Relaxed structures: R-3m MoB2(10-14) on Pnma BaCu2Se2(100)

4 cells of MoB2(10-14) on 2 of BaCu2Se2(100), with [12-3-1] along [010]; the film is strained by +0.2% and −4.4% in the plane and +0.9% along its normal. The learned potential PET-MAD placed the film on the substrate, for up to three pairs of terminations. DFT then relaxed up to 6 Å on each side of the interface, with the rest of the substrate held and the rest of the film rigid, and the same atoms of each slab alone.

The interface (80 B, 20 Ba, 40 Cu, 40 Mo and 40 Se atoms), relaxed in r2SCAN+rVV10:
220
Lattice="-8.3507 0 0 -4.1754 -10.7516 0 0 0 48" pbc="T T F"
Se -9.396 -5.783 6.639
Se -5.22 -5.783 6.639
Ba -7.31 -3.663 7.473
Ba -3.134 -3.663 7.473
Ba -9.395 -8.702 7.75
Ba -5.22 -8.702 7.75
Se -7.307 -0.394 8.205
Se -3.131 -0.394 8.205
Cu -9.406 -5.797 9.069
Cu -5.231 -5.797 9.069
Cu -5.22 -1.178 9.27
Cu -1.044 -1.178 9.27
Se -7.307 -7.181 9.772
Se -3.132 -7.181 9.772
Se -9.395 -3.534 10.092
Se -5.219 -3.534 10.092
Cu -11.483 -9.634 10.357
Cu -7.307 -9.634 10.357
Cu -7.312 -4.864 10.666
Cu -3.137 -4.864 10.666
Se -9.396 -10.357 11.37
Se -5.221 -10.357 11.37
Ba -7.307 -1.906 12.181
Ba -3.131 -1.906 12.181
Ba -9.395 -7.282 12.345
Ba -5.219 -7.282 12.345
Se -7.307 -4.955 13.127
Se -3.131 -4.955 13.127
Cu -9.395 -10.286 13.901
Cu -5.219 -10.286 13.901
Cu -9.395 -4.179 14.117
Cu -5.219 -4.179 14.117
Se -11.482 -8.93 14.434
Se -7.307 -8.93 14.434
Se -5.219 -1.822 14.846
Se -1.044 -1.822 14.846
Cu -7.307 -6.573 15.164
Cu -3.131 -6.573 15.164
Cu -7.307 -0.466 15.38
Cu -3.131 -0.466 15.38
Se -9.395 -5.796 16.154
Se -5.219 -5.796 16.154
Ba -7.307 -3.469 16.936
Ba -3.131 -3.469 16.936
Ba -9.395 -8.845 17.1
Ba -5.219 -8.845 17.1
Se -7.307 -0.42 17.882
Se -3.131 -0.42 17.882
Cu -9.395 -5.842 18.657
Cu -5.219 -5.842 18.657
Cu -5.219 -1.197 18.872
Cu -1.044 -1.197 18.872
Se -7.307 -7.198 19.19
Se -3.131 -7.198 19.19
Se -9.395 -3.554 19.602
Se -5.219 -3.554 19.602
Cu -11.482 -9.554 19.919
Cu -7.307 -9.554 19.919
Cu -7.307 -4.91 20.135
Cu -3.131 -4.91 20.135
Se -9.395 -10.331 20.91
Se -5.219 -10.331 20.91
Ba -7.307 -1.906 21.692
Ba -3.131 -1.906 21.692
Ba -9.395 -7.282 21.855
Ba -5.219 -7.282 21.855
Se -7.307 -4.955 22.637
Se -3.131 -4.955 22.637
Cu -9.395 -10.286 23.412
Cu -5.219 -10.286 23.412
Cu -9.395 -4.179 23.628
Cu -5.219 -4.179 23.628
Se -11.482 -8.93 23.945
Se -7.307 -8.93 23.945
Se -5.219 -1.822 24.357
Se -1.044 -1.822 24.357
Cu -3.158 -6.557 24.674
Cu -7.346 -6.543 24.691
Cu -3.103 -0.457 24.914
Cu -7.317 -0.559 24.951
Se -9.437 -5.741 25.613
Se -5.253 -5.752 25.687
Ba -3.205 -3.449 26.436
Ba -9.44 -8.879 26.481
Ba -5.193 -8.884 26.48
Ba -7.393 -3.569 26.746
Se -2.899 -0.409 27.428
Se -7.381 -0.446 27.479
Cu -5.314 -5.911 28.166
Se -7.272 -7.292 28.388
Se -3.218 -7.436 28.532
Cu -0.9 -0.637 29.037
Cu -7.728 -9.622 29.099
Se -9.811 -3.97 29.108
Cu -9.366 -6.486 29.154
Se -4.691 -2.192 29.444
Cu -5.947 -0.172 29.405
Cu -3.457 -5.361 29.637
Cu -10.125 -8.656 29.997
Cu -5.721 -4.206 29.976
B -8.639 -9.809 30.997
Mo -7.446 -7.783 31.043
B -8.38 -0.428 30.989
B -6.33 -5.814 31.086
B -3.389 -1.702 31.053
Mo -6.395 -10.466 31.216
B -5.311 -8.525 31.158
B -9.586 -6.995 31.224
Mo -8.488 -5.032 31.225
B -2.38 -4.342 31.178
B -7.354 -3.132 31.162
Mo -1.168 -2.404 31.183
B -4.32 -9.696 31.776
B -5.404 -7.013 31.802
B -7.464 -1.613 31.776
B -6.474 -4.338 31.944
Mo -10.537 -10.431 32.063
B -9.307 -8.486 32.086
Mo -3.225 -7.723 32.075
B -10.388 -5.757 32.117
Mo -4.268 -5.063 32.12
B -3.08 -3.068 32.097
Mo -5.316 -2.368 32.065
B -4.117 -0.41 32.06
B -7.045 -10.703 33.347
Mo -5.871 -8.725 33.439
B -8.084 -8.009 33.365
Mo -6.897 -6.044 33.441
B -9.117 -5.305 33.374
B -1.826 -2.614 33.35
B -12.008 -9.44 33.468
B -4.714 -6.757 33.494
B -5.744 -4.059 33.525
Mo -7.952 -3.322 33.458
B -6.783 -1.372 33.475
Mo -0.638 -0.645 33.453
B -11.14 -10.653 34.307
Mo -9.928 -8.681 34.348
B -3.826 -7.967 34.292
B -4.875 -5.286 34.326
B -5.926 -2.584 34.323
B -7.716 -9.402 34.45
B -8.752 -6.709 34.447
Mo -2.633 -5.987 34.373
Mo -3.684 -3.3 34.367
Mo -4.733 -0.616 34.364
B -9.805 -4.009 34.462
B -2.495 -1.325 34.451
B -6.469 -8.944 35.698
B -7.512 -6.253 35.698
B -8.558 -3.564 35.705
B -1.248 -0.877 35.688
Mo -4.25 -9.655 35.775
B -3.05 -7.68 35.848
Mo -5.292 -6.974 35.794
Mo -6.335 -4.284 35.801
Mo -7.387 -1.595 35.795
B -10.365 -10.366 35.853
B -4.102 -4.993 35.865
B -5.143 -2.302 35.862
Mo -8.308 -9.609 36.714
B -10.552 -8.897 36.671
Mo -9.352 -6.921 36.714
B -3.245 -6.21 36.671
Mo -2.045 -4.233 36.714
B -4.288 -3.522 36.671
Mo -3.089 -1.545 36.714
B -5.332 -0.834 36.671
B -6.088 -10.333 36.798
B -7.132 -7.645 36.798
B -8.175 -4.957 36.798
B -9.219 -2.269 36.798
Mo -10.954 -10.583 38.138
B -4.82 -9.861 38.053
Mo -3.647 -7.895 38.138
B -5.864 -7.174 38.053
Mo -4.691 -5.207 38.138
B -6.907 -4.486 38.053
Mo -5.734 -2.519 38.138
B -7.951 -1.798 38.053
B -9.752 -8.605 38.213
B -2.445 -5.917 38.213
B -3.489 -3.229 38.213
B -4.533 -0.542 38.213
B -8.89 -9.822 39.033
B -9.934 -7.134 39.033
B -2.627 -4.446 39.033
B -3.671 -1.758 39.033
Mo -6.679 -10.544 39.066
B -5.522 -8.579 39.132
Mo -7.723 -7.856 39.066
B -6.566 -5.891 39.132
Mo -8.767 -5.168 39.066
B -7.61 -3.203 39.132
Mo -1.46 -2.48 39.066
B -0.303 -0.515 39.132
Mo -10.396 -8.843 40.407
Mo -3.089 -6.155 40.407
Mo -4.133 -3.467 40.407
Mo -5.177 -0.779 40.407
B -4.214 -8.101 40.498
B -5.258 -5.413 40.498
B -6.302 -2.725 40.498
B -7.346 -0.037 40.498
B -8.27 -9.597 40.765
B -9.314 -6.909 40.765
B -2.007 -4.221 40.765
B -3.051 -1.533 40.765
B -4.065 -9.583 41.231
B -5.109 -6.895 41.231
B -6.152 -4.207 41.231
B -7.196 -1.519 41.231
Mo -6.195 -8.83 41.262
Mo -7.239 -6.142 41.262
Mo -8.283 -3.454 41.262
Mo -0.976 -0.766 41.262
B -8.338 -8.085 41.407
B -9.382 -5.397 41.407
B -2.075 -2.709 41.407
B -3.119 -0.021 41.407

The strained slab of R-3m MoB2(10-14) alone (80 B and 40 Mo atoms), relaxed in r2SCAN+rVV10:
120
Lattice="-8.3507 0 0 -4.1754 -10.7516 0 0 0 24" pbc="T T F"
B -5.371 -8.5 6.845
B -6.415 -5.812 6.845
B -7.458 -3.124 6.845
B -8.502 -0.436 6.845
Mo -6.474 -10.448 6.978
B -8.596 -9.69 6.957
Mo -7.518 -7.76 6.978
B -9.64 -7.002 6.957
Mo -8.562 -5.072 6.978
B -2.333 -4.314 6.957
Mo -1.255 -2.385 6.978
B -3.377 -1.626 6.957
B -4.354 -9.66 7.424
B -5.398 -6.972 7.423
B -6.442 -4.284 7.424
B -7.486 -1.596 7.423
Mo -10.602 -10.417 7.845
B -9.45 -8.466 7.774
Mo -3.295 -7.729 7.845
B -10.494 -5.778 7.774
Mo -4.339 -5.041 7.845
B -3.187 -3.09 7.774
Mo -5.383 -2.353 7.845
B -4.231 -0.403 7.774
B -7.106 -10.677 9.105
B -8.15 -7.989 9.105
B -9.194 -5.301 9.105
B -1.887 -2.613 9.105
B -3.74 -9.434 9.22
Mo -5.924 -8.705 9.197
B -4.784 -6.746 9.22
Mo -6.967 -6.017 9.197
B -5.828 -4.058 9.22
Mo -8.011 -3.329 9.197
B -6.872 -1.37 9.22
Mo -0.704 -0.641 9.197
B -11.192 -10.639 10.03
B -3.885 -7.951 10.03
B -4.929 -5.263 10.03
B -5.973 -2.575 10.03
Mo -10.005 -8.66 10.133
Mo -2.699 -5.972 10.133
Mo -3.742 -3.284 10.133
Mo -4.786 -0.596 10.133
B -7.777 -9.379 10.197
B -8.821 -6.691 10.197
B -9.865 -4.003 10.197
B -2.558 -1.315 10.197
B -6.528 -8.924 11.44
B -7.572 -6.236 11.44
B -8.616 -3.549 11.44
B -1.309 -0.861 11.44
Mo -4.304 -9.643 11.533
Mo -5.348 -6.955 11.533
Mo -6.391 -4.267 11.533
Mo -7.435 -1.579 11.533
B -10.434 -10.355 11.6
B -3.127 -7.667 11.6
B -4.171 -4.979 11.6
B -5.215 -2.291 11.6
B -10.611 -8.88 12.414
B -3.304 -6.192 12.414
B -4.347 -3.505 12.414
B -5.391 -0.817 12.414
B -6.147 -10.316 12.541
Mo -8.367 -9.592 12.457
B -7.191 -7.628 12.541
Mo -9.411 -6.904 12.457
B -8.235 -4.94 12.541
Mo -2.104 -4.216 12.457
B -0.928 -2.252 12.541
Mo -3.148 -1.528 12.457
B -4.879 -9.844 13.796
B -5.923 -7.157 13.796
B -6.966 -4.469 13.796
B -8.01 -1.781 13.796
Mo -11.013 -10.566 13.881
Mo -3.706 -7.878 13.881
Mo -4.75 -5.19 13.881
Mo -5.793 -2.502 13.881
B -9.811 -8.588 13.956
B -2.504 -5.9 13.956
B -3.548 -3.212 13.956
B -4.592 -0.524 13.956
Mo -6.738 -10.527 14.809
B -8.949 -9.805 14.776
Mo -7.782 -7.839 14.809
B -9.993 -7.117 14.776
Mo -8.825 -5.151 14.809
B -2.686 -4.429 14.776
Mo -1.519 -2.463 14.809
B -3.73 -1.741 14.776
B -5.581 -8.562 14.875
B -6.625 -5.874 14.875
B -7.669 -3.186 14.875
B -0.362 -0.498 14.875
Mo -10.455 -8.826 16.15
B -4.273 -8.084 16.241
Mo -3.148 -6.138 16.15
B -5.317 -5.396 16.241
Mo -4.192 -3.45 16.15
B -6.361 -2.708 16.241
Mo -5.236 -0.762 16.15
B -7.405 -0.02 16.241
B -8.329 -9.58 16.508
B -9.373 -6.892 16.508
B -2.066 -4.204 16.508
B -3.11 -1.516 16.508
B -4.124 -9.566 16.974
Mo -6.254 -8.813 17.005
B -5.168 -6.878 16.974
Mo -7.298 -6.125 17.005
B -6.211 -4.19 16.974
Mo -8.341 -3.437 17.005
B -7.255 -1.502 16.974
Mo -1.035 -0.749 17.005
B -8.397 -8.068 17.15
B -9.441 -5.38 17.15
B -2.134 -2.692 17.15
B -3.178 -0.004 17.15

The interface (80 B, 20 Ba, 40 Cu, 40 Mo and 40 Se atoms), relaxed in r2SCAN+rVV10:
220
Lattice="-8.3507 0 0 -4.1754 -10.7516 0 0 0 50.4" pbc="T T F"
Ba -9.398 -7.001 7.682
Ba -5.223 -7.001 7.682
Se -7.309 -4.762 7.977
Se -3.133 -4.762 7.977
Cu -9.398 -3.723 8.472
Cu -5.223 -3.723 8.472
Cu -9.392 -10.184 9.173
Cu -5.216 -10.184 9.173
Se -11.483 -8.909 9.228
Se -7.307 -8.909 9.228
Se -5.22 -1.737 9.732
Se -1.045 -1.737 9.732
Cu -7.31 -6.393 10.014
Cu -3.134 -6.393 10.014
Cu -7.306 -0.539 10.297
Cu -3.131 -0.539 10.297
Se -9.397 -5.832 11.084
Se -5.221 -5.832 11.084
Ba -7.309 -3.454 11.753
Ba -3.134 -3.454 11.753
Ba -9.395 -8.842 12.123
Ba -5.22 -8.842 12.123
Se -7.307 -0.42 12.787
Se -3.131 -0.42 12.787
Cu -9.395 -5.842 13.561
Cu -5.219 -5.842 13.561
Cu -5.219 -1.197 13.777
Cu -1.044 -1.197 13.777
Se -7.307 -7.198 14.095
Se -3.131 -7.198 14.095
Se -9.395 -3.554 14.507
Se -5.219 -3.554 14.507
Cu -11.482 -9.554 14.824
Cu -7.307 -9.554 14.824
Cu -7.307 -4.91 15.04
Cu -3.131 -4.91 15.04
Se -9.395 -10.331 15.815
Se -5.219 -10.331 15.815
Ba -7.307 -1.906 16.597
Ba -3.131 -1.906 16.597
Ba -9.395 -7.282 16.76
Ba -5.219 -7.282 16.76
Se -7.307 -4.955 17.542
Se -3.131 -4.955 17.542
Cu -9.395 -10.286 18.317
Cu -5.219 -10.286 18.317
Cu -9.395 -4.179 18.533
Cu -5.219 -4.179 18.533
Se -11.482 -8.93 18.85
Se -7.307 -8.93 18.85
Se -5.219 -1.822 19.262
Se -1.044 -1.822 19.262
Cu -7.307 -6.573 19.579
Cu -3.131 -6.573 19.579
Cu -7.307 -0.466 19.795
Cu -3.131 -0.466 19.795
Se -9.395 -5.796 20.57
Se -5.219 -5.796 20.57
Ba -7.307 -3.469 21.352
Ba -3.131 -3.469 21.352
Ba -9.395 -8.845 21.515
Ba -5.219 -8.845 21.515
Se -7.307 -0.42 22.297
Se -3.131 -0.42 22.297
Cu -9.395 -5.842 23.072
Cu -5.219 -5.842 23.072
Cu -5.219 -1.197 23.288
Cu -1.044 -1.197 23.288
Se -7.307 -7.198 23.605
Se -3.131 -7.198 23.605
Se -9.395 -3.554 24.017
Se -5.219 -3.554 24.017
Cu -11.482 -9.554 24.335
Cu -7.307 -9.554 24.335
Cu -7.307 -4.91 24.551
Cu -3.131 -4.91 24.551
Se -5.196 -10.352 25.241
Se -9.423 -10.346 25.278
Ba -7.31 -1.896 26.016
Ba -3.158 -1.755 26.227
Ba -9.36 -7.394 26.255
Ba -5.248 -7.403 26.348
Se -3.158 -4.989 27.011
Se -7.313 -5.037 27.102
Cu -9.401 -4.012 27.59
Cu -5.133 -10.406 27.783
Cu -5.223 -4.07 27.761
Cu -9.485 -10.37 27.888
Se -7.276 -9.351 28.121
Se -11.535 -9.106 28.534
Se -1.128 -1.924 28.752
Se -5.292 -1.941 28.864
Cu -7.379 -0.695 29.085
Ba -2.623 -6.176 29.904
Ba -7.535 -3.87 30.333
Cu -6.792 -9.293 30.424
Se -5.851 -6.538 30.528
Cu -3.781 -0.947 30.477
Se -9.036 -8.385 30.874
Cu -11.037 -9.744 31.016
B -4.266 -10.138 32.342
B -7.663 -8.881 32.405
Mo -5.438 -8.163 32.547
B -6.629 -6.195 32.467
B -2.244 -4.72 32.461
B -1.189 -2.032 32.471
B -4.489 -0.804 32.478
B -3.326 -7.407 32.587
Mo -4.438 -5.459 32.593
B -5.53 -3.497 32.6
Mo -3.355 -2.753 32.57
Mo -2.319 -0.119 32.552
B -9.589 -3.552 33.057
B -8.573 -0.862 33.112
B -11.753 -8.931 33.182
B -10.698 -6.213 33.163
B -8.372 -10.137 33.433
Mo -9.588 -8.171 33.425
B -7.347 -7.469 33.416
B -6.348 -4.773 33.416
B -5.268 -2.043 33.412
Mo -6.445 -0.114 33.445
Mo -8.563 -5.489 33.454
Mo -7.459 -2.798 33.49
B -7.117 -10.604 34.7
B -6.087 -7.931 34.694
B -5.04 -5.235 34.724
B -3.982 -2.539 34.71
Mo -4.887 -9.902 34.823
B -11.036 -9.176 34.846
Mo -3.854 -7.212 34.825
Mo -2.798 -4.517 34.825
B -8.964 -3.791 34.839
Mo -1.755 -1.831 34.803
B -7.917 -1.095 34.849
B -10.008 -6.488 34.854
B -9.111 -5.273 35.649
B -11.204 -10.648 35.661
Mo -8.979 -9.929 35.722
B -10.173 -7.96 35.677
Mo -7.934 -7.252 35.721
Mo -6.885 -4.563 35.743
B -8.074 -2.582 35.658
Mo -5.837 -1.856 35.748
B -6.748 -9.224 35.807
B -5.717 -6.538 35.816
B -4.663 -3.839 35.811
B -3.614 -1.152 35.808
B -5.502 -9.666 37.047
B -4.468 -6.979 37.065
B -3.417 -4.29 37.054
Mo -9.555 -3.58 37.149
B -2.375 -1.599 37.055
Mo -11.641 -8.952 37.154
B -9.402 -8.244 37.221
Mo -10.595 -6.261 37.15
B -8.367 -5.553 37.218
B -7.321 -2.865 37.218
Mo -8.509 -0.886 37.154
B -6.278 -0.175 37.224
B -9.589 -9.712 38.03
B -8.545 -7.024 38.03
B -7.501 -4.337 38.03
B -6.458 -1.649 38.03
Mo -7.346 -9.001 38.073
Mo -6.302 -6.313 38.073
Mo -5.258 -3.625 38.073
Mo -4.214 -0.937 38.073
B -5.125 -8.277 38.157
B -4.082 -5.589 38.157
B -3.038 -2.901 38.157
B -1.994 -0.213 38.157
B -3.857 -8.748 39.413
B -2.813 -6.06 39.413
B -1.77 -3.372 39.413
B -0.726 -0.685 39.413
Mo -11.035 -10.715 39.498
Mo -9.991 -8.027 39.498
Mo -8.947 -5.339 39.498
Mo -7.904 -2.651 39.498
B -8.79 -10.005 39.572
B -7.746 -7.317 39.572
B -6.702 -4.629 39.572
B -5.658 -1.941 39.572
B -7.928 -8.788 40.393
Mo -5.716 -8.066 40.425
B -6.884 -6.1 40.393
Mo -4.673 -5.378 40.425
B -5.84 -3.412 40.393
Mo -3.629 -2.69 40.425
B -4.796 -0.724 40.393
Mo -2.585 -0.002 40.425
B -4.56 -10.031 40.492
B -3.516 -7.343 40.492
B -2.472 -4.655 40.492
B -1.428 -1.967 40.492
Mo -9.434 -9.767 41.767
Mo -8.39 -7.079 41.767
Mo -7.346 -4.391 41.767
Mo -6.302 -1.703 41.767
B -11.602 -10.509 41.858
B -10.559 -7.821 41.858
B -9.515 -5.133 41.858
B -8.471 -2.445 41.858
B -7.307 -9.013 42.124
B -6.264 -6.325 42.124
B -5.22 -3.637 42.124
B -4.176 -0.949 42.124
Mo -5.232 -9.78 42.622
B -11.453 -9.027 42.591
Mo -4.189 -7.092 42.622
B -10.409 -6.339 42.591
Mo -3.145 -4.404 42.622
B -9.366 -3.651 42.591
Mo -2.101 -1.716 42.622
B -8.322 -0.963 42.591
B -7.376 -10.525 42.766
B -6.332 -7.837 42.766
B -5.288 -5.149 42.766
B -4.244 -2.461 42.766

The interface (80 B, 20 Ba, 40 Cu, 40 Mo and 40 Se atoms), relaxed in r2SCAN+rVV10:
220
Lattice="-8.3507 0 0 -4.1754 -10.7516 0 0 0 48" pbc="T T F"
Cu -9.395 -10.181 6.615
Cu -5.22 -10.181 6.615
Se -11.483 -9.019 6.709
Se -7.308 -9.019 6.709
Cu -9.4 -4.05 6.995
Cu -5.224 -4.05 6.995
Se -5.22 -1.803 7.177
Se -1.045 -1.803 7.177
Cu -7.307 -6.863 7.677
Cu -3.132 -6.863 7.677
Cu -7.308 -0.526 7.766
Cu -3.133 -0.526 7.766
Se -9.395 -5.876 8.347
Se -5.219 -5.876 8.347
Ba -7.31 -3.437 9.379
Ba -3.135 -3.437 9.379
Ba -9.395 -8.916 9.507
Ba -5.22 -8.916 9.507
Se -7.307 -0.421 10.287
Se -3.132 -0.421 10.287
Cu -9.398 -5.868 11.026
Cu -5.222 -5.868 11.026
Cu -5.219 -1.197 11.231
Cu -1.044 -1.197 11.231
Se -7.307 -7.198 11.548
Se -3.131 -7.198 11.548
Se -9.395 -3.554 11.96
Se -5.219 -3.554 11.96
Cu -11.482 -9.554 12.278
Cu -7.307 -9.554 12.278
Cu -7.307 -4.91 12.494
Cu -3.131 -4.91 12.494
Se -9.395 -10.331 13.268
Se -5.219 -10.331 13.268
Ba -7.307 -1.906 14.05
Ba -3.131 -1.906 14.05
Ba -9.395 -7.282 14.214
Ba -5.219 -7.282 14.214
Se -7.307 -4.955 14.996
Se -3.131 -4.955 14.996
Cu -9.395 -10.286 15.77
Cu -5.219 -10.286 15.77
Cu -9.395 -4.179 15.986
Cu -5.219 -4.179 15.986
Se -11.482 -8.93 16.304
Se -7.307 -8.93 16.304
Se -5.219 -1.822 16.716
Se -1.044 -1.822 16.716
Cu -7.307 -6.573 17.033
Cu -3.131 -6.573 17.033
Cu -7.307 -0.466 17.249
Cu -3.131 -0.466 17.249
Se -9.395 -5.796 18.024
Se -5.219 -5.796 18.024
Ba -7.307 -3.469 18.806
Ba -3.131 -3.469 18.806
Ba -9.395 -8.845 18.969
Ba -5.219 -8.845 18.969
Se -7.307 -0.42 19.751
Se -3.131 -0.42 19.751
Cu -9.395 -5.842 20.526
Cu -5.219 -5.842 20.526
Cu -5.219 -1.197 20.742
Cu -1.044 -1.197 20.742
Se -7.307 -7.198 21.059
Se -3.131 -7.198 21.059
Se -9.395 -3.554 21.471
Se -5.219 -3.554 21.471
Cu -11.482 -9.554 21.788
Cu -7.307 -9.554 21.788
Cu -7.307 -4.91 22.004
Cu -3.131 -4.91 22.004
Se -9.395 -10.331 22.779
Se -5.219 -10.331 22.779
Ba -7.307 -1.906 23.561
Ba -3.131 -1.906 23.561
Ba -9.391 -7.273 23.741
Ba -5.223 -7.271 23.747
Se -7.289 -4.924 24.505
Se -3.141 -4.941 24.455
Cu -9.436 -10.322 25.2
Cu -5.23 -10.297 25.297
Cu -5.166 -4.106 25.532
Cu -9.434 -4.312 25.558
Se -7.27 -9.018 25.848
Se -11.534 -8.935 25.792
Se -1.047 -1.893 26.213
Se -5.145 -1.734 26.369
Cu -7.29 -6.632 26.525
Cu -3.114 -6.582 26.56
Cu -7.367 -0.503 26.59
Cu -2.96 -0.563 26.937
Se -5.189 -5.732 27.424
Se -9.377 -5.907 27.532
Ba -7.303 -3.518 28.086
Ba -9.406 -9.059 28.187
Ba -3.08 -3.649 28.697
Ba -5.415 -8.516 28.803
Se -7.732 -0.235 29.159
Se -2.935 -0.483 29.546
B -7.429 -6.433 31.099
B -6.369 -3.757 31.122
B -4.428 -10.626 31.208
B -8.546 -9.113 31.205
B -3.427 -7.879 31.175
B -2.372 -5.226 31.229
B -1.25 -2.566 31.234
B -5.352 -1.024 31.235
Mo -10.65 -9.866 31.27
Mo -9.596 -7.144 31.258
Mo -8.562 -4.489 31.272
Mo -7.474 -1.816 31.255
B -7.481 -7.953 31.709
B -6.431 -5.274 31.731
B -5.372 -2.583 31.71
B -8.653 -10.584 31.982
Mo -6.45 -9.941 32.01
B -4.218 -9.148 32.045
Mo -3.264 -1.779 32.036
Mo -5.344 -7.206 32.105
B -3.161 -6.473 32.103
Mo -4.305 -4.518 32.112
B -2.119 -3.78 32.08
B -1.028 -1.119 32.112
B -11.273 -9.626 33.391
B -10.214 -6.941 33.389
B -9.158 -4.257 33.396
B -8.117 -1.577 33.396
Mo -9.035 -8.899 33.516
B -6.831 -8.205 33.465
Mo -7.984 -6.242 33.473
B -5.8 -5.505 33.5
Mo -6.935 -3.557 33.486
B -4.736 -2.812 33.479
Mo -5.909 -0.861 33.513
B -3.693 -0.132 33.528
B -6.988 -9.665 34.314
B -5.955 -6.987 34.306
B -4.907 -4.292 34.31
B -3.864 -1.613 34.319
Mo -4.782 -8.96 34.372
Mo -3.726 -6.262 34.405
Mo -2.681 -3.572 34.386
Mo -1.63 -0.894 34.385
B -10.902 -8.235 34.481
B -9.845 -5.555 34.479
B -8.803 -2.872 34.483
B -7.769 -0.176 34.483
B -9.649 -8.689 35.728
B -8.601 -6.002 35.721
B -7.557 -3.314 35.722
B -6.516 -0.622 35.732
Mo -8.467 -10.662 35.81
Mo -7.433 -7.977 35.806
Mo -6.385 -5.287 35.813
Mo -5.342 -2.598 35.81
B -6.237 -9.953 35.876
B -5.2 -7.266 35.873
B -4.158 -4.572 35.878
B -3.108 -1.891 35.878
Mo -4.182 -10.711 36.735
B -5.382 -8.734 36.692
Mo -3.139 -8.023 36.735
B -4.338 -6.046 36.692
Mo -2.095 -5.335 36.735
B -3.294 -3.358 36.692
Mo -1.051 -2.647 36.735
B -2.25 -0.671 36.692
B -10.313 -9.987 36.819
B -9.269 -7.299 36.819
B -8.225 -4.611 36.819
B -7.181 -1.923 36.819
B -9.045 -10.458 38.075
B -8.001 -7.77 38.075
B -6.957 -5.082 38.075
B -5.913 -2.394 38.075
Mo -6.828 -9.737 38.16
B -4.583 -9.027 38.234
Mo -5.784 -7.049 38.16
B -3.539 -6.339 38.234
Mo -4.74 -4.361 38.16
B -2.495 -3.651 38.234
Mo -3.696 -1.673 38.16
B -1.451 -0.963 38.234
B -4.764 -10.498 39.055
Mo -10.904 -9.776 39.087
B -3.721 -7.81 39.055
Mo -9.86 -7.088 39.087
B -2.677 -5.122 39.055
Mo -8.816 -4.4 39.087
B -1.633 -2.434 39.055
Mo -7.772 -1.712 39.087
B -8.703 -9.053 39.153
B -7.659 -6.365 39.153
B -6.615 -3.677 39.153
B -5.572 -0.989 39.153
Mo -5.227 -8.789 40.429
Mo -4.183 -6.101 40.429
Mo -3.139 -3.413 40.429
Mo -2.095 -0.725 40.429
B -7.395 -9.531 40.519
B -6.351 -6.843 40.519
B -5.308 -4.155 40.519
B -4.264 -1.467 40.519
B -12.495 -10.723 40.786
B -11.451 -8.035 40.786
B -10.407 -5.347 40.786
B -9.363 -2.659 40.786
B -8.29 -10.737 41.253
Mo -9.376 -8.802 41.284
B -7.246 -8.049 41.253
Mo -8.332 -6.114 41.284
B -6.202 -5.361 41.253
Mo -7.288 -3.426 41.284
B -5.158 -2.673 41.253
Mo -6.245 -0.738 41.284
B -11.519 -9.547 41.428
B -10.475 -6.859 41.428
B -9.431 -4.171 41.428
B -8.388 -1.483 41.428
